Relaxed surfaces of HfInIr2 (I4/mmm)

Miller indices refer to the conventional cell with roughly a = 4.3 Å, c = 7.2 Å. A slab's termination, or an adsorbate's site, needn't be the most stable one. Unless it was free, the lattice is the bulk crystal's, which may come from another functional.

A (112) slab (7 Hf, 7 In and 14 Ir atoms), relaxed in r2SCAN:
28
Lattice="4.7343 0 0 0 6.1029 0 0 0 28.9983" pbc="T T F"
In 0.211 3.051 7.158
Hf 0.268 0 7.607
Ir 2.564 1.611 7.645
Ir 2.564 4.492 7.645
In 2.781 0 9.828
Ir 0.386 1.55 9.815
Hf 2.801 3.051 9.829
Ir 0.386 4.553 9.815
Hf 0.768 0 12.147
Ir 3.146 1.52 12.175
In 0.786 3.051 12.17
Ir 3.146 4.583 12.175
In 3.568 0 14.499
Ir 1.201 1.522 14.499
Hf 3.568 3.051 14.499
Ir 1.201 4.581 14.499
Ir 3.99 1.52 16.823
In 1.616 3.051 16.828
Ir 3.99 4.583 16.823
Hf 1.634 0 16.851
In 4.355 0 19.17
Ir 2.016 1.55 19.184
Hf 4.335 3.051 19.169
Ir 2.016 4.553 19.184
Hf 2.133 0 21.391
Ir 4.573 1.611 21.353
Ir 4.573 4.492 21.353
In 2.191 3.051 21.84

A (110) slab (10 Hf, 10 In and 20 Ir atoms), relaxed in r2SCAN:
40
Lattice="6.1029 0 0 0 7.2393 0 0 0 30.2574" pbc="T T F"
Ir 1.526 1.81 7.855
Ir 4.577 1.81 7.855
In 0 3.897 8.69
In 3.051 6.962 8.69
Hf 0 0.113 9.116
Hf 3.051 3.506 9.116
Ir 1.526 5.429 10.465
Ir 4.577 5.429 10.465
Ir 1.526 1.81 10.655
Ir 4.577 1.81 10.655
Hf 3.051 0.001 12.03
Hf 0 3.619 12.03
In 3.051 3.661 12.108
In 0 7.198 12.108
Ir 1.526 1.81 13.618
Ir 4.577 1.81 13.618
Ir 1.526 5.429 13.595
Ir 4.577 5.429 13.595
Hf 0 0 15.129
In 3.051 0 15.129
In 0 3.62 15.129
Hf 3.051 3.62 15.129
Ir 1.526 5.429 16.639
Ir 4.577 5.429 16.639
Ir 1.526 1.81 16.662
Ir 4.577 1.81 16.662
In 0 0.042 18.149
In 3.051 3.578 18.149
Hf 0 3.621 18.227
Hf 3.051 7.238 18.227
Ir 1.526 5.429 19.602
Ir 4.577 5.429 19.602
Ir 1.526 1.81 19.793
Ir 4.577 1.81 19.793
Hf 3.051 3.733 21.141
Hf 0 7.126 21.141
In 3.051 0.277 21.568
In 0 3.342 21.568
Ir 1.526 5.429 22.403
Ir 4.577 5.429 22.403

A (213) slab (14 Hf, 14 In and 28 Ir atoms), relaxed in r2SCAN:
56
Lattice="4.7343 0 0 -0.8006 18.8941 0 0 0 25.5503" pbc="T T F"
In 2.365 18.304 7.484
Ir 0.751 0.865 8.073
Ir 2.401 10.535 8.069
Hf 3.139 2.355 8.384
Hf 0.153 11.76 8.441
In 3.012 5.412 8.657
In 0.092 14.827 8.69
Ir 0.664 3.92 8.839
Ir 2.452 13.352 8.834
Ir 2.44 16.2 9.412
Ir 0.608 6.727 9.466
Hf 2.992 8.298 9.677
Hf 0.087 17.709 9.685
Ir 0.522 9.728 10.137
Ir 3.236 0.329 10.165
In 0.885 1.815 10.572
In 2.844 11.257 10.608
Ir 3.217 3.323 10.896
Ir 0.403 12.754 10.923
Hf 0.882 4.786 11.295
Hf 2.808 14.217 11.294
Ir 3.189 6.233 11.573
Ir 0.369 15.652 11.606
In 0.847 7.701 11.999
In 2.764 17.141 12.002
Ir 3.189 9.175 12.325
Ir 0.393 18.621 12.353
Hf 3.568 1.228 12.775
Hf 0.801 10.675 12.775
Ir 1.209 2.73 13.198
Ir 3.146 12.176 13.226
In 3.572 4.21 13.548
In 0.754 13.65 13.551
Ir 1.232 5.699 13.944
Ir 3.147 15.117 13.977
Hf 3.528 7.134 14.256
Hf 0.719 16.565 14.255
Ir 1.198 8.597 14.628
Ir 3.119 18.028 14.654
In 3.491 10.093 14.942
In 1.517 0.642 14.979
Ir 3.9 2.128 15.385
Ir 1.08 11.623 15.413
Hf 1.514 3.642 15.865
Hf 3.344 13.053 15.874
Ir 3.896 5.151 16.138
Ir 0.994 14.624 16.084
Ir 3.883 7.999 16.716
Ir 0.937 17.431 16.712
In 1.51 6.523 16.86
In 3.324 15.938 16.893
Hf 1.448 9.591 17.11
Hf 3.998 0.102 17.166
Ir 1.651 1.592 17.477
Ir 3.934 10.816 17.481
In 3.97 3.047 18.066

A (100) slab (7 Hf, 7 In and 14 Ir atoms), relaxed in r2SCAN:
28
Lattice="4.3154 0 0 0 7.2393 0 0 0 27.9463" pbc="T T F"
In 0 3.62 7.055
Hf 0 0 7.52
Ir 2.158 1.866 7.657
Ir 2.158 5.373 7.657
Hf 2.158 3.62 9.616
In 2.158 0 9.662
Ir 0 1.79 9.661
Ir 0 5.449 9.661
Hf 0 0 11.808
Ir 2.158 1.807 11.829
In 0 3.62 11.801
Ir 2.158 5.432 11.829
In 2.158 0 13.973
Ir 0 1.812 13.973
Hf 2.158 3.62 13.973
Ir 0 5.428 13.973
Hf 0 0 16.139
Ir 2.158 1.807 16.117
In 0 3.62 16.145
Ir 2.158 5.432 16.117
In 2.158 0 18.284
Ir 0 1.79 18.285
Hf 2.158 3.62 18.33
Ir 0 5.449 18.285
Ir 2.158 1.866 20.29
Ir 2.158 5.373 20.29
Hf 0 0 20.427
In 0 3.62 20.891
